Relaxed surfaces of Ge3Cu8 (P21/m)

Miller indices refer to the conventional cell with roughly a = 4.5 Å, b = 4.2 Å, c = 14.5 Å, beta = 99.0°. A slab's termination, or an adsorbate's site, needn't be the most stable one. Unless it was free, the lattice is the bulk crystal's, which may come from another functional.

A (010) slab (48 Cu and 18 Ge atoms), relaxed in r2SCAN+rVV10:
66
Lattice="4.5125 0 0 -2.1661 14.3576 0 0 0 24.6522" pbc="T T F"
Ge 1.942 13.652 6.851
Cu 1.936 0.67 7.025
Cu 4.179 1.99 7.033
Ge 1.947 3.268 6.976
Ge 1.946 8.471 6.985
Cu -0.323 4.566 7.113
Cu 1.948 5.882 7.111
Cu -0.328 7.195 7.127
Cu -0.325 9.763 7.12
Cu 1.947 11.059 7.113
Cu -0.332 12.401 7.099
Ge 0.459 0.704 9.091
Ge 0.373 11.102 9.144
Cu 0.495 13.749 9.143
Cu 2.73 2.02 9.162
Cu 0.471 3.284 9.186
Cu 2.688 4.551 9.184
Ge 0.385 5.889 9.156
Cu 2.686 7.207 9.204
Cu 0.465 8.489 9.218
Cu 2.694 9.753 9.202
Cu -1.836 12.432 9.162
Cu 1.924 0.638 11.24
Cu 4.188 1.957 11.238
Ge 1.972 3.257 11.301
Cu -0.344 4.578 11.264
Cu 1.922 5.866 11.265
Cu -0.341 7.174 11.277
Ge 1.959 8.473 11.315
Cu -0.341 9.796 11.28
Cu 1.912 11.059 11.265
Cu -0.402 12.377 11.262
Ge 1.868 13.593 11.314
Ge 0.478 0.765 13.338
Ge 0.387 5.884 13.338
Cu 2.748 1.981 13.39
Cu 0.435 3.299 13.387
Cu 2.688 4.562 13.372
Cu 2.687 7.184 13.375
Cu 0.425 8.491 13.387
Cu 2.69 9.779 13.388
Ge 0.375 11.101 13.351
Cu -1.842 12.4 13.414
Cu 0.423 13.72 13.412
Cu 1.881 5.869 15.434
Cu -0.339 7.15 15.449
Cu 1.852 0.609 15.509
Cu 4.182 1.925 15.49
Ge 1.973 3.256 15.509
Cu -0.347 4.604 15.45
Ge 1.962 8.468 15.496
Cu -0.341 9.807 15.468
Cu 1.875 11.074 15.467
Cu -0.384 12.338 15.49
Ge 1.887 13.654 15.561
Cu 0.4 3.299 17.539
Cu 2.672 4.595 17.532
Cu 2.675 7.163 17.525
Cu 0.399 8.475 17.541
Cu 2.669 9.792 17.539
Cu 2.678 1.957 17.553
Cu -1.832 12.367 17.619
Cu 0.41 13.688 17.628
Ge 0.4 5.887 17.667
Ge 0.4 11.089 17.676
Ge 0.405 0.706 17.801

A (105) slab (80 Cu and 30 Ge atoms), relaxed in r2SCAN+rVV10:
110
Lattice="4.2049 0 0 0 28.5944 0 0 0 24.0557" pbc="T T F"
Ge 1.051 28.55 7.021
Cu 1.051 2.536 7.234
Ge 1.051 10.424 7.223
Ge 1.051 20.833 7.193
Ge 3.154 24.659 7.228
Cu 1.051 25.95 7.232
Cu 1.051 5.195 7.283
Cu 1.051 15.622 7.346
Cu 1.051 7.821 7.36
Cu 1.051 12.957 7.37
Cu 1.051 18.235 7.384
Cu 1.051 23.385 7.354
Ge 3.154 6.538 7.619
Cu 3.154 1.231 7.674
Ge 3.154 16.959 7.685
Cu 3.154 27.213 7.661
Cu 3.154 3.854 7.765
Cu 3.154 9.112 7.84
Cu 3.154 22.118 7.83
Cu 3.154 11.678 7.91
Cu 3.154 14.295 7.88
Cu 3.154 19.553 7.852
Ge 1.051 3.8 9.341
Cu 1.051 1.216 9.385
Ge 1.051 14.276 9.421
Cu 1.051 27.28 9.37
Cu 1.051 6.473 9.46
Cu 1.051 9.112 9.483
Cu 1.051 16.911 9.518
Cu 1.051 19.551 9.483
Cu 1.051 22.123 9.55
Ge 1.051 24.752 9.536
Cu 1.051 11.667 9.579
Ge 3.154 28.548 9.866
Cu 3.154 2.506 9.995
Cu 3.154 5.185 9.979
Cu 3.154 7.715 10.04
Ge 3.154 10.399 10.133
Cu 3.154 13.017 10.14
Cu 3.154 15.631 10.093
Cu 3.154 18.176 10.07
Ge 3.154 20.853 10.096
Cu 3.154 23.479 10.06
Cu 3.154 26.04 10.097
Cu 1.051 2.539 11.634
Cu 1.051 5.141 11.65
Ge 1.051 7.704 11.654
Cu 1.051 12.999 11.727
Cu 1.051 15.59 11.726
Ge 1.051 18.168 11.661
Cu 1.051 23.466 11.741
Cu 1.051 10.359 11.79
Cu 1.051 20.83 11.755
Cu 1.051 26.096 11.758
Ge 1.051 0.04 11.858
Ge 3.154 3.862 12.197
Cu 3.154 6.401 12.298
Cu 3.154 9.031 12.315
Cu 3.154 11.667 12.3
Cu 3.154 16.907 12.329
Cu 3.154 19.498 12.329
Cu 3.154 22.138 12.265
Cu 3.154 1.363 12.422
Ge 3.154 14.329 12.395
Ge 3.154 24.793 12.401
Cu 3.154 27.356 12.406
Cu 1.051 19.48 13.916
Ge 1.051 22.098 13.923
Cu 1.051 6.457 13.959
Cu 1.051 9.018 13.995
Ge 1.051 11.643 13.959
Cu 1.051 14.321 13.986
Cu 1.051 16.866 13.963
Cu 1.051 24.782 14.016
Cu 1.051 1.397 14.061
Cu 1.051 27.312 14.077
Ge 1.051 3.949 14.19
Ge 3.154 7.745 14.52
Cu 3.154 10.373 14.506
Cu 3.154 15.586 14.537
Cu 3.154 20.829 14.477
Cu 3.154 12.946 14.573
Ge 3.154 18.221 14.635
Cu 3.154 23.384 14.573
Cu 3.154 26.024 14.596
Ge 3.154 0.102 14.715
Cu 3.154 2.686 14.671
Cu 3.154 5.217 14.686
Cu 1.051 20.819 16.145
Cu 1.051 10.379 16.225
Cu 1.051 12.944 16.204
Cu 1.051 18.202 16.176
Cu 1.051 23.385 16.216
Cu 1.051 0.048 16.291
Cu 1.051 2.671 16.382
Cu 1.051 5.283 16.394
Ge 1.051 15.538 16.37
Ge 1.051 25.959 16.437
Cu 3.154 9.111 16.702
Cu 3.154 14.262 16.672
Cu 3.154 16.875 16.71
Cu 3.154 19.54 16.686
Cu 3.154 24.676 16.696
Cu 3.154 1.367 16.822
Cu 3.154 6.547 16.823
Ge 1.051 7.838 16.828
Ge 3.154 22.072 16.833
Cu 3.154 27.302 16.773
Ge 3.154 11.664 16.863
Ge 3.154 3.947 17.035

A (001) slab (16 Cu and 6 Ge atoms), relaxed in r2SCAN+rVV10:
22
Lattice="4.2049 0 0 0 4.5125 0 0 0 27.1895" pbc="T T F"
Ge 1.051 2.547 7.124
Cu 3.154 3.882 7.249
Cu 1.051 0.328 8.325
Cu 3.154 1.694 8.36
Cu 1.051 2.57 9.682
Ge 3.154 4.059 9.69
Cu 1.051 0.332 11.006
Cu 3.154 1.799 11.015
Ge 1.051 2.541 12.272
Cu 3.154 4.073 12.314
Cu 1.051 0.354 13.605
Cu 3.154 1.812 13.584
Cu 1.051 2.606 14.875
Ge 3.154 4.137 14.918
Cu 1.051 0.367 16.175
Cu 3.154 1.835 16.184
Ge 1.051 2.62 17.499
Cu 3.154 4.109 17.508
Cu 1.051 0.472 18.83
Cu 3.154 1.838 18.865
Cu 1.051 2.796 19.94
Ge 3.154 4.132 20.065

A (100) slab (48 Cu and 18 Ge atoms), relaxed in r2SCAN+rVV10 with the first 24 atoms held:
66
Lattice="4.2049 0 0 0 14.52 0 0 0 27.5311" pbc="T T F"
Ge 1.051 3.61 11.537
Cu 3.154 14.162 11.532
Cu 1.051 1.031 11.974
Ge 3.154 11.583 11.969
Cu 3.154 8.994 12.296
Cu 1.051 12.955 12.541
Ge 3.154 6.442 12.718
Cu 1.051 10.394 12.88
Cu 3.154 3.889 13.04
Cu 1.051 7.818 13.258
Ge 3.154 1.353 13.398
Cu 1.051 5.268 13.634
Cu 1.051 2.683 13.998
Cu 3.154 13.183 13.97
Cu 3.154 10.599 14.334
Ge 1.051 14.513 14.569
Cu 3.154 8.048 14.71
Cu 1.051 11.977 14.928
Cu 3.154 5.472 15.088
Ge 1.051 9.424 15.25
Cu 3.154 2.911 15.426
Cu 1.051 6.872 15.672
Cu 3.154 0.315 15.994
Ge 1.051 4.283 15.999
Cu 3.154 13.387 7.364
Ge 3.154 10.894 7.567
Cu 1.051 0.145 7.758
Ge 3.154 1.284 7.812
Cu 3.154 8.375 7.989
Cu 1.051 12.201 8.104
Ge 3.154 5.849 8.284
Cu 1.051 9.719 8.43
Cu 3.154 3.419 8.666
Cu 1.051 7.165 8.783
Cu 1.051 4.686 9.181
Cu 1.051 2.046 9.406
Cu 3.154 12.503 9.633
Cu 3.154 9.966 9.936
Ge 1.051 13.977 10.07
Cu 3.154 7.391 10.302
Cu 1.051 11.334 10.473
Cu 3.154 4.843 10.685
Ge 1.051 8.763 10.793
Cu 3.154 2.215 10.907
Cu 1.051 6.221 11.212
Ge 3.154 12.288 16.439
Cu 1.051 1.709 16.489
Cu 3.154 9.711 16.759
Cu 1.051 13.676 17.007
Ge 3.154 7.14 17.166
Cu 1.051 11.065 17.289
Cu 3.154 4.499 17.488
Cu 1.051 8.538 17.637
Ge 3.154 1.908 18.027
Cu 1.051 5.909 17.991
Cu 3.154 13.873 18.466
Cu 1.051 3.271 18.575
Cu 3.154 11.295 18.814
Cu 3.154 8.8 19.15
Ge 1.051 0.599 19.266
Cu 1.051 12.603 19.255
Cu 3.154 6.254 19.512
Ge 1.051 10.108 19.677
Cu 3.154 3.843 19.837
Cu 1.051 7.575 19.927
Ge 1.051 5.071 20.349

A (011) slab (48 Cu and 18 Ge atoms), relaxed in r2SCAN+rVV10 with the first 28 atoms held:
66
Lattice="4.5125 0 0 -2.1661 14.9606 0 0 0 27.8368" pbc="T T F"
Cu 2.752 2.804 11.453
Cu -0.359 10.86 11.622
Cu 0.453 4.073 11.825
Cu 1.893 12.069 11.976
Cu 2.705 5.282 12.179
Cu -0.406 13.339 12.348
Ge 0.391 6.542 12.548
Ge 1.869 14.527 12.696
Cu 2.695 7.781 12.911
Cu 1.934 0.923 13.093
Cu 0.428 9.024 13.275
Cu -0.314 2.201 13.468
Cu 2.686 10.255 13.636
Ge 1.981 3.433 13.828
Ge 0.365 11.528 14.008
Cu -0.339 4.706 14.201
Cu 2.66 12.76 14.369
Cu 1.919 5.937 14.562
Cu 0.412 14.038 14.743
Cu -0.348 7.18 14.926
Ge 0.478 0.434 15.141
Ge 1.955 8.419 15.289
Cu 2.752 1.622 15.489
Cu -0.359 9.678 15.657
Cu 0.453 2.892 15.861
Cu 1.893 10.887 16.012
Cu 2.705 4.1 16.215
Cu -0.406 12.157 16.383
Ge 0.791 3.436 7.254
Cu 2.997 4.372 7.557
Cu 0.617 5.741 7.864
Cu 2.84 6.787 8.199
Ge 0.485 8.081 8.396
Cu 2.725 9.161 8.923
Cu 1.977 2.348 9.091
Cu 0.448 10.368 9.275
Cu -0.309 3.483 9.497
Cu 2.712 11.571 9.636
Ge 1.938 4.75 9.805
Ge 0.42 12.797 9.871
Cu -0.354 5.984 10.206
Cu -1.841 13.973 10.321
Cu 1.884 7.196 10.527
Cu 2.578 0.292 10.616
Ge 0.363 1.483 10.763
Cu -0.351 8.399 10.889
Ge 1.937 9.64 11.245
Ge 0.41 5.32 16.592
Cu 2.698 6.562 16.948
Ge 1.984 13.478 17.074
Cu -0.232 14.669 17.221
Cu 0.462 7.764 17.309
Cu 4.187 0.987 17.516
Cu 2.7 8.977 17.63
Ge 1.927 2.164 17.966
Ge 0.409 10.211 18.032
Cu -0.366 3.39 18.201
Cu 2.656 11.478 18.339
Cu 1.898 4.593 18.562
Cu 0.37 12.613 18.746
Cu -0.378 5.8 18.914
Ge 1.862 6.879 19.441
Cu -0.493 8.173 19.638
Cu 1.73 9.22 19.972
Cu -0.651 10.589 20.28
Ge 1.556 11.524 20.583

A (20-1) slab (80 Cu and 30 Ge atoms), relaxed in r2SCAN+rVV10:
110
Lattice="4.2049 0 0 0 28.7157 0 0 0 24.1314" pbc="T T F"
Ge 3.154 15.271 6.884
Cu 3.154 1.935 7.232
Cu 3.154 4.57 7.276
Cu 3.154 7.217 7.305
Cu 3.154 9.844 7.343
Cu 3.154 12.48 7.306
Cu 3.154 17.767 7.327
Ge 3.154 20.285 7.351
Cu 3.154 22.819 7.436
Ge 3.154 25.372 7.354
Cu 3.154 27.924 7.384
Ge 1.051 3.234 7.578
Ge 1.051 8.529 7.616
Cu 1.051 0.585 7.812
Cu 1.051 5.887 7.787
Cu 1.051 11.156 7.824
Ge 1.051 13.744 7.837
Cu 1.051 16.377 7.864
Cu 1.051 18.978 7.988
Cu 1.051 26.657 8.027
Cu 1.051 21.515 8.053
Cu 1.051 24.12 8.053
Ge 3.154 0.712 9.336
Cu 3.154 3.285 9.421
Ge 3.154 5.893 9.406
Cu 3.154 16.345 9.351
Cu 3.154 8.519 9.473
Ge 3.154 11.167 9.462
Cu 3.154 13.801 9.459
Cu 3.154 18.948 9.563
Cu 3.154 21.505 9.608
Cu 3.154 24.105 9.601
Cu 3.154 26.65 9.595
Cu 1.051 2.002 10.026
Cu 1.051 4.574 10.028
Cu 1.051 7.225 10.028
Cu 1.051 9.822 10.049
Cu 1.051 15.017 10.08
Cu 1.051 12.436 10.188
Ge 1.051 17.6 10.161
Ge 1.051 27.952 10.248
Cu 1.051 20.199 10.258
Ge 1.051 22.796 10.269
Cu 1.051 25.386 10.278
Cu 3.154 1.955 11.583
Cu 3.154 4.566 11.606
Cu 3.154 7.187 11.619
Ge 3.154 15.101 11.611
Cu 3.154 9.815 11.65
Cu 3.154 12.417 11.702
Cu 3.154 17.627 11.756
Cu 3.154 28.025 11.811
Ge 3.154 20.204 11.9
Cu 3.154 22.806 11.853
Ge 3.154 25.421 11.903
Ge 1.051 3.266 12.228
Ge 1.051 8.483 12.232
Cu 1.051 0.662 12.321
Cu 1.051 5.881 12.278
Cu 1.051 11.06 12.375
Cu 1.051 16.27 12.43
Ge 1.051 13.586 12.52
Cu 1.051 18.873 12.481
Cu 1.051 21.5 12.513
Cu 1.051 24.121 12.525
Cu 1.051 26.732 12.549
Ge 3.154 0.735 13.884
Cu 3.154 3.301 13.853
Ge 3.154 5.891 13.862
Cu 3.154 8.489 13.873
Cu 3.154 16.251 13.943
Ge 3.154 11.088 13.971
Cu 3.154 13.671 14.052
Cu 3.154 18.865 14.083
Cu 3.154 21.462 14.104
Cu 3.154 24.114 14.103
Cu 3.154 26.686 14.106
Cu 1.051 2.038 14.536
Cu 1.051 4.583 14.531
Cu 1.051 7.182 14.523
Cu 1.051 9.74 14.568
Cu 1.051 14.887 14.672
Ge 1.051 17.52 14.67
Cu 1.051 20.169 14.659
Ge 1.051 22.795 14.726
Cu 1.051 25.402 14.711
Cu 1.051 12.342 14.78
Ge 1.051 27.976 14.795
Cu 3.154 2.03 16.105
Cu 3.154 4.567 16.078
Cu 3.154 7.173 16.078
Cu 3.154 9.709 16.143
Cu 3.154 12.31 16.268
Ge 3.154 14.944 16.294
Cu 3.154 17.532 16.307
Cu 3.154 22.801 16.345
Cu 3.154 28.102 16.32
Ge 3.154 20.158 16.515
Ge 3.154 25.453 16.553
Cu 1.051 0.764 16.747
Cu 1.051 5.868 16.696
Ge 1.051 3.315 16.778
Ge 1.051 8.402 16.78
Cu 1.051 10.92 16.804
Cu 1.051 16.207 16.826
Cu 1.051 18.843 16.788
Cu 1.051 21.47 16.826
Cu 1.051 24.117 16.856
Cu 1.051 26.752 16.9
Ge 1.051 13.416 17.247

A (11-5) slab (80 Cu and 30 Ge atoms), relaxed in r2SCAN+rVV10:
110
Lattice="6.168 0 0 2.5862 19.9871 0 0 0 25.1073" pbc="T T F"
Ge 2.986 15.155 7.12
Cu 4.874 13.683 7.427
Cu 4.64 17.04 7.453
Cu 6.688 15.479 7.593
Cu 6.272 19.068 7.622
Cu 5.426 1.023 7.709
Cu 8.338 17.43 7.737
Ge 3.79 19.425 7.688
Ge 0.896 3.019 7.777
Cu 2.872 1.394 8.04
Ge 6.224 5.608 8.05
Cu 4.593 3.377 8.21
Cu 2.485 5.076 8.165
Cu 4.233 7.092 8.3
Ge 5.858 9.173 8.438
Cu 1.707 7.489 8.652
Cu 7.481 11.064 8.75
Cu 3.388 9.457 8.828
Cu 2.945 13.155 8.836
Cu 4.983 11.501 8.981
Ge 6.656 13.433 9.014
Cu 4.626 15.254 9.202
Ge 6.371 17.241 9.294
Cu 2.172 15.516 9.527
Cu 7.987 19.221 9.484
Cu 0.885 1.198 9.688
Cu 3.757 17.596 9.725
Cu 2.515 3.161 9.793
Cu 5.408 19.537 9.938
Ge 4.485 1.547 10.01
Ge 4.225 5.127 10.012
Cu 6.229 3.572 10.195
Cu 5.882 7.217 10.261
Cu 1.639 5.565 10.428
Cu 1.343 9.232 10.443
Ge 3.398 7.678 10.599
Ge 3.043 11.287 10.572
Cu 4.667 13.294 10.815
Cu 5.06 9.652 10.871
Cu 6.62 11.663 11.038
Cu 6.332 15.242 11.015
Cu 2.12 13.588 11.252
Cu 7.919 17.306 11.272
Ge 3.73 15.614 11.482
Ge 3.45 19.373 11.497
Cu 2.509 1.383 11.681
Cu 5.422 17.63 11.674
Cu 4.173 3.345 11.834
Cu 7.075 19.674 11.851
Cu 5.777 5.309 12.043
Cu 6.168 1.718 12.086
Ge 1.626 3.701 12.214
Ge 1.243 7.28 12.269
Cu 2.994 9.423 12.441
Cu 3.302 5.676 12.475
Cu 4.605 11.445 12.632
Cu 4.913 7.698 12.666
Ge 6.664 9.841 12.839
Ge 6.281 13.42 12.893
Cu 7.907 15.403 13.021
Cu 2.13 11.812 13.064
Cu 3.734 13.776 13.273
Cu 3.418 17.434 13.256
Cu 5.398 15.738 13.427
Cu 5.071 19.479 13.433
Ge 4.177 1.508 13.626
Ge 7.043 17.735 13.61
Cu 2.575 19.802 13.835
Cu 5.787 3.534 13.855
Cu 1.575 1.879 14.093
Cu 1.287 5.459 14.07
Cu 2.847 7.469 14.236
Cu 3.24 3.828 14.292
Ge 4.864 5.834 14.535
Ge 4.509 9.443 14.508
Cu 6.564 7.889 14.665
Cu 6.268 11.556 14.679
Cu 2.025 9.905 14.846
Cu 7.846 13.549 14.912
Ge 3.683 11.994 15.096
Ge 3.422 15.574 15.098
Cu 5.086 17.572 15.169
Cu 5.392 13.96 15.314
Cu 7.022 15.923 15.42
Cu 6.736 19.512 15.382
Cu 5.735 1.606 15.58
Cu 2.506 17.887 15.623
Ge 4.122 19.868 15.813
Cu 3.281 1.867 15.905
Ge 1.251 3.689 16.093
Cu 2.924 5.62 16.126
Cu 4.962 3.966 16.271
Cu 4.519 7.664 16.28
Cu 6.594 6.058 16.357
Cu 6.2 9.632 16.455
Ge 2.049 7.949 16.67
Cu 3.674 10.029 16.808
Cu 5.422 12.045 16.942
Cu 3.314 13.744 16.898
Ge 1.683 11.513 17.057
Cu 5.035 15.727 17.068
Ge 7.011 14.102 17.331
Cu 2.481 16.099 17.398
Ge 6.704 17.683 17.42
Cu 8.323 19.678 17.37
Cu 1.219 1.643 17.514
Cu 4.221 18.041 17.485
Cu 3.267 0.081 17.654
Cu 3.033 3.438 17.68
Ge 4.921 1.966 17.987

A (10-5) slab (64 Cu and 24 Ge atoms), relaxed in r2SCAN+rVV10:
88
Lattice="4.2049 0 0 0 24.943 0 0 0 24.6288" pbc="T T F"
Cu 1.051 9.287 7.217
Cu 1.051 6.802 7.307
Ge 3.154 10.519 7.408
Cu 1.051 4.185 7.538
Cu 3.154 8.067 7.485
Cu 1.051 1.576 7.78
Ge 1.051 23.908 7.837
Ge 3.154 2.901 7.986
Cu 3.154 5.546 7.956
Cu 3.154 0.324 8.345
Cu 1.051 21.459 8.281
Cu 1.051 18.871 8.467
Cu 1.051 11.224 8.745
Ge 1.051 13.781 8.688
Cu 1.051 16.299 8.748
Cu 3.154 22.768 8.728
Ge 3.154 17.598 8.918
Cu 3.154 20.197 8.925
Cu 3.154 12.48 9.302
Cu 3.154 15.028 9.261
Ge 1.051 5.715 9.5
Cu 3.154 9.951 9.747
Cu 1.051 3.053 9.784
Ge 3.154 7.457 9.802
Cu 1.051 0.42 9.962
Cu 3.154 4.364 10.256
Cu 3.154 1.83 10.433
Cu 1.051 22.904 10.371
Ge 1.051 20.357 10.468
Cu 1.051 17.769 10.744
Ge 3.154 24.203 10.874
Cu 1.051 12.584 10.982
Cu 1.051 15.146 10.974
Ge 1.051 10.052 11.129
Cu 3.154 21.653 11.104
Cu 3.154 16.558 11.338
Cu 3.154 19.072 11.288
Cu 1.051 7.433 11.372
Ge 3.154 13.866 11.603
Cu 1.051 4.745 11.768
Cu 3.154 11.369 11.791
Ge 1.051 1.97 11.996
Cu 3.154 8.769 11.981
Cu 3.154 6.2 12.14
Cu 1.051 24.349 12.489
Ge 3.154 3.637 12.633
Cu 1.051 21.781 12.647
Cu 1.051 19.18 12.838
Cu 3.154 0.861 12.86
Ge 1.051 16.683 13.026
Cu 1.051 11.478 13.341
Cu 1.051 13.991 13.291
Cu 3.154 23.116 13.257
Cu 1.051 8.896 13.524
Ge 3.154 20.497 13.5
Cu 3.154 17.966 13.647
Cu 3.154 15.403 13.655
Ge 1.051 6.347 13.755
Cu 3.154 12.78 13.885
Cu 1.051 3.776 14.196
Ge 3.154 10.193 14.161
Cu 3.154 7.646 14.258
Cu 1.051 1.242 14.373
Cu 3.154 5.186 14.667
Cu 3.154 2.554 14.845
Ge 1.051 23.093 14.827
Cu 1.051 20.599 14.882
Ge 3.154 24.835 15.129
Cu 1.051 18.07 15.327
Cu 1.051 15.521 15.368
Cu 1.051 10.352 15.704
Ge 1.051 12.951 15.711
Cu 1.051 7.781 15.901
Cu 3.154 14.251 15.881
Ge 3.154 16.768 15.941
Cu 3.154 19.325 15.884
Cu 3.154 11.678 16.162
Cu 1.051 5.283 16.284
Cu 3.154 9.09 16.348
Ge 1.051 2.705 16.643
Cu 1.051 0.061 16.673
Cu 3.154 4.03 16.848
Ge 3.154 6.642 16.791
Cu 3.154 1.421 17.091
Cu 1.051 22.482 17.144
Ge 1.051 20.031 17.22
Cu 3.154 23.748 17.321
Cu 3.154 21.262 17.412

A (102) slab (48 Cu and 18 Ge atoms), relaxed in r2SCAN+rVV10 with the first 26 atoms held:
66
Lattice="4.2049 0 0 0 18.2038 0 0 0 25.5537" pbc="T T F"
Ge 1.051 1.36 10.776
Ge 3.154 11.295 10.803
Cu 3.154 18.088 10.95
Ge 1.051 8.248 11.162
Cu 3.154 6.784 11.366
Ge 1.051 15.124 11.633
Cu 1.051 3.833 11.791
Cu 3.154 13.671 11.762
Cu 3.154 2.34 11.949
Cu 1.051 10.706 12.18
Cu 3.154 9.199 12.357
Cu 1.051 17.531 12.421
Cu 3.154 16.103 12.717
Cu 1.051 6.231 12.78
Cu 3.154 4.724 12.958
Cu 1.051 13.089 13.188
Cu 3.154 11.597 13.347
Cu 1.051 1.759 13.375
Ge 3.154 0.306 13.505
Cu 1.051 8.646 13.772
Ge 3.154 7.182 13.976
Cu 1.051 15.546 14.188
Ge 1.051 4.135 14.335
Ge 3.154 14.069 14.362
Cu 3.154 2.658 14.509
Ge 1.051 11.022 14.721
Cu 1.051 9.965 7.235
Ge 3.154 8.632 7.372
Ge 1.051 12.42 7.997
Cu 3.154 10.983 8.181
Cu 1.051 1.149 8.389
Cu 3.154 18.107 8.483
Cu 1.051 7.95 8.626
Cu 3.154 6.62 8.867
Cu 3.154 13.312 9.119
Cu 1.051 14.662 9.123
Ge 3.154 15.848 9.173
Cu 1.051 3.497 9.302
Cu 3.154 2.136 9.376
Cu 1.051 10.357 9.64
Cu 1.051 17.121 9.717
Cu 3.154 8.922 9.871
Ge 3.154 4.502 10.206
Cu 1.051 5.882 10.182
Cu 1.051 12.707 10.663
Cu 3.154 9.54 14.938
Cu 1.051 6.599 15.31
Cu 3.154 16.458 15.407
Cu 3.154 5.101 15.464
Cu 1.051 13.342 15.668
Cu 3.154 11.916 15.874
Cu 3.154 0.701 16.01
Cu 1.051 2.026 15.999
Ge 1.051 17.739 16.065
Cu 1.051 8.897 16.463
Cu 3.154 7.512 16.638
Cu 1.051 15.534 16.74
Cu 1.051 4.341 16.887
Cu 3.154 14.263 16.905
Ge 3.154 2.951 17.131
Cu 1.051 11.248 17.351
Ge 3.154 9.881 17.52
Ge 1.051 6.639 17.779
Cu 3.154 5.36 17.878
Ge 1.051 13.57 18.201
Cu 3.154 12.269 18.311

A (113) slab (80 Cu and 30 Ge atoms), relaxed in r2SCAN+rVV10:
110
Lattice="6.168 0 0 0.8471 17.9095 0 0 0 26.6697" pbc="T T F"
Ge 1.259 9.568 7.198
Cu 3.171 11.003 7.328
Cu 2.931 7.748 7.738
Cu 4.979 9.263 7.71
Ge 4.127 15.517 7.747
Cu 6.012 17.003 7.882
Cu 4.599 5.755 8.133
Cu 0.474 7.395 8.113
Ge 6.115 3.759 8.194
Ge 2.085 5.429 8.248
Cu 5.796 13.767 8.345
Cu 1.676 15.323 8.314
Cu 3.281 13.355 8.596
Cu 1.242 11.712 8.685
Cu 1.498 1.919 8.77
Cu 3.661 3.556 8.797
Ge 4.942 11.46 8.892
Cu 5.222 1.482 9.04
Cu 4.032 17.672 9.141
Cu 2.91 9.681 9.291
Ge 1.586 17.548 9.469
Ge 4.639 7.711 9.62
Cu 6.61 9.47 9.648
Cu 5.768 15.721 9.882
Cu 6.285 5.778 10.041
Cu 2.037 7.435 10.106
Ge 1.352 13.742 10.201
Cu 3.309 15.48 10.215
Cu 1.719 3.876 10.405
Ge 3.233 1.818 10.481
Cu 3.693 5.53 10.527
Cu 2.954 11.827 10.653
Cu 4.859 13.5 10.677
Ge 5.38 3.595 10.919
Cu 4.603 9.912 11.1
Cu 6.54 11.597 11.124
Cu 4.915 0.009 11.166
Cu 0.757 1.649 11.269
Cu 6.19 7.919 11.608
Ge 2.01 9.612 11.589
Cu 1.296 15.967 11.671
Cu 3.246 17.642 11.692
Cu 3.693 7.625 12.048
Ge 1.726 5.896 12.089
Cu 2.878 13.989 12.205
Ge 4.858 15.702 12.198
Cu 3.353 3.968 12.484
Cu 5.339 5.648 12.474
Cu 6.54 13.704 12.603
Ge 4.577 11.986 12.689
Cu 4.992 2.014 12.904
Cu 0.872 3.664 12.95
Cu 6.192 10.018 13.116
Cu 2.027 11.72 13.07
Ge 0.363 0.079 13.25
Ge 2.504 1.76 13.42
Cu 1.687 8.029 13.599
Cu 3.69 9.731 13.553
Cu 2.842 16.084 13.72
Cu 4.889 17.735 13.766
Ge 5.304 7.762 13.981
Cu 3.342 6.044 14.067
Cu 4.543 14.1 14.196
Cu 6.528 15.78 14.186
Ge 5.024 4.047 14.472
Cu 0.836 5.76 14.464
Cu 6.188 12.123 14.622
Ge 1.988 13.853 14.58
Cu 0.468 2.106 14.977
Cu 2.418 3.782 14.999
Ge 1.704 10.136 15.081
Cu 3.691 11.829 15.062
Cu 2.11 0.19 15.401
Cu 4.12 1.83 15.504
Cu 3.342 8.152 15.546
Cu 5.279 9.837 15.57
Ge 4.502 16.154 15.751
Cu 5.022 6.249 15.993
Cu 0.76 7.922 16.017
Cu 6.189 14.218 16.143
Ge 5.801 0.02 16.188
Cu 1.995 15.872 16.264
Cu 0.404 4.268 16.455
Ge 2.362 6.006 16.469
Cu 1.677 12.314 16.563
Cu 3.597 13.97 16.629
Cu 4.114 4.027 16.787
Cu 3.272 10.278 17.021
Ge 5.243 12.037 17.049
Ge 2.127 2.2 17.201
Cu 0.804 10.068 17.379
Cu 5.849 2.076 17.528
Cu 3.813 0.357 17.629
Ge 4.94 8.288 17.778
Cu 6.22 16.192 17.873
Cu 2.216 17.829 17.899
Cu 2.472 8.037 17.984
Cu 0.432 6.393 18.074
Cu 4.086 5.981 18.325
Cu 2.037 4.425 18.356
Ge 1.629 14.319 18.421
Cu 5.283 13.993 18.537
Ge 3.767 15.989 18.476
Cu 3.239 12.354 18.556
Cu 3.87 2.746 18.787
Ge 5.755 4.231 18.923
Cu 0.783 12 18.932
Cu 4.903 10.486 18.96
Cu 0.542 8.746 19.342
Ge 2.455 10.18 19.471
